Relaxed crystal structures

NaV3C2O2 (P63/mmc), relaxed in r2SCAN:
{"group": "P6_3/mmc", "cell": {"a": 2.94, "c": 20.417}, "sites": [["O", "4e", 0, 0, 0.1714], ["C", "4f", "1/3", "2/3", 0.0582], ["Na", "2c", "1/3", "2/3", 0.25], ["V", "2a", 0, 0, 0], ["V", "4f", "1/3", "2/3", 0.6144]]}

Sc4CoC2O (P63/mmc), no spin, relaxed in r2SCAN:
{"group": "P6_3/mmc", "cell": {"a": 3.238, "c": 23.507}, "sites": [["Sc", "4e", 0, 0, 0.1655], ["Sc", "4f", "1/3", "2/3", 0.0584], ["Co", "2c", "1/3", "2/3", 0.25], ["O", "2a", 0, 0, 0], ["C", "4f", "1/3", "2/3", 0.6124]]}

Y4CoC2O (P63/mmc), no spin, relaxed in r2SCAN:
{"group": "P6_3/mmc", "cell": {"a": 3.525, "c": 25.121}, "sites": [["Y", "4e", 0, 0, 0.168], ["Y", "4f", "1/3", "2/3", 0.0586], ["Co", "2c", "1/3", "2/3", 0.25], ["O", "2a", 0, 0, 0], ["C", "4f", "1/3", "2/3", 0.6132]]}

Sc4CoC2O (Pmma), relaxed in r2SCAN:
{"group": "Pmma", "cell": {"a": 24.167, "b": 3.281, "c": 5.66}, "sites": [["Sc", "4i", 0.0559, 0, 0.3323], ["Sc", "4i", 0.1584, 0, 0.0011], ["Sc", "4j", 0.0563, 0.5, 0.8316], ["Sc", "4j", 0.1605, 0.5, 0.4939], ["Co", "2e", 0.25, 0, 0.3157], ["Co", "2f", 0.25, 0.5, 0.0597], ["C", "4i", 0.1102, 0, 0.6648], ["C", "4j", 0.1078, 0.5, 0.1676], ["O", "2a", 0, 0, 0], ["O", "2d", 0, 0.5, 0.5]]}

Sc4NiC2O (Pmma), no spin, relaxed in r2SCAN:
{"group": "Pmma", "cell": {"a": 23.339, "b": 3.304, "c": 5.672}, "sites": [["Sc", "4i", 0.058, 0, 0.3319], ["Sc", "4i", 0.1638, 0, -0.0017], ["Sc", "4j", 0.0579, 0.5, 0.8311], ["Sc", "4j", 0.1653, 0.5, 0.4978], ["Ni", "2e", 0.25, 0, 0.3542], ["Ni", "2f", 0.25, 0.5, 0.0703], ["C", "4i", 0.1132, 0, 0.6649], ["C", "4j", 0.112, 0.5, 0.1668], ["O", "2a", 0, 0, 0], ["O", "2d", 0, 0.5, 0.5]]}

Sc4CoC2O (P63/mmc), relaxed in PBEsol:
{"group": "P6_3/mmc", "cell": {"a": 3.209, "c": 23.42}, "sites": [["Sc", "4e", 0, 0, 0.1651], ["Sc", "4f", "1/3", "2/3", 0.0577], ["Co", "2c", "1/3", "2/3", 0.25], ["O", "2a", 0, 0, 0], ["C", "4f", "1/3", "2/3", 0.612]]}

Ti4CoC3 (P63/mmc), relaxed in r2SCAN:
{"group": "P6_3/mmc", "cell": {"a": 3.046, "c": 22.355}, "sites": [["Ti", "4e", 0, 0, 0.1643], ["Ti", "4f", "1/3", "2/3", 0.0544], ["Co", "2c", "1/3", "2/3", 0.25], ["C", "2a", 0, 0, 0], ["C", "4f", "1/3", "2/3", 0.6139]]}

Y4RhC2O (P63/mmc), relaxed in r2SCAN:
{"group": "P6_3/mmc", "cell": {"a": 3.526, "c": 25.336}, "sites": [["Y", "4e", 0, 0, 0.1669], ["Y", "4f", "1/3", "2/3", 0.0582], ["Rh", "2c", "1/3", "2/3", 0.25], ["O", "2a", 0, 0, 0], ["C", "4f", "1/3", "2/3", 0.6122]]}

Ti2Mn2AlC3 (P63/mmc), relaxed in r2SCAN:
{"group": "P6_3/mmc", "cell": {"a": 2.971, "c": 22.579}, "sites": [["Mn", "4e", 0, 0, 0.1569], ["Ti", "4f", "1/3", "2/3", 0.0551], ["Al", "2c", "1/3", "2/3", 0.25], ["C", "2a", 0, 0, 0], ["C", "4f", "1/3", "2/3", 0.6156]]}

Ti2Fe2AlC3 (P63/mmc), relaxed in r2SCAN:
{"group": "P6_3/mmc", "cell": {"a": 2.968, "c": 21.928}, "sites": [["Fe", "4e", 0, 0, 0.1578], ["Ti", "4f", "1/3", "2/3", 0.0568], ["Al", "2c", "1/3", "2/3", 0.25], ["C", "2a", 0, 0, 0], ["C", "4f", "1/3", "2/3", 0.6192]]}

Ti2Mn2SiC3 (P63/mmc), relaxed in r2SCAN:
{"group": "P6_3/mmc", "cell": {"a": 2.972, "c": 21.694}, "sites": [["Mn", "4e", 0, 0, 0.1639], ["Ti", "4f", "1/3", "2/3", 0.0579], ["Si", "2c", "1/3", "2/3", 0.25], ["C", "2a", 0, 0, 0], ["C", "4f", "1/3", "2/3", 0.6193]]}

V2Mn2AlC3 (P63/mmc), relaxed in PBEsol:
{"group": "P6_3/mmc", "cell": {"a": 2.882, "c": 21.742}, "sites": [["Mn", "4e", 0, 0, 0.1536], ["V", "4f", "1/3", "2/3", 0.0564], ["Al", "2c", "1/3", "2/3", 0.25], ["C", "2a", 0, 0, 0], ["C", "4f", "1/3", "2/3", 0.6135]]}

V2Cr2AlC3 (P63/mmc), relaxed in r2SCAN:
{"group": "P6_3/mmc", "cell": {"a": 2.914, "c": 22.315}, "sites": [["Cr", "4e", 0, 0, 0.1544], ["V", "4f", "1/3", "2/3", 0.0548], ["Al", "2c", "1/3", "2/3", 0.25], ["C", "2a", 0, 0, 0], ["C", "4f", "1/3", "2/3", 0.6104]]}
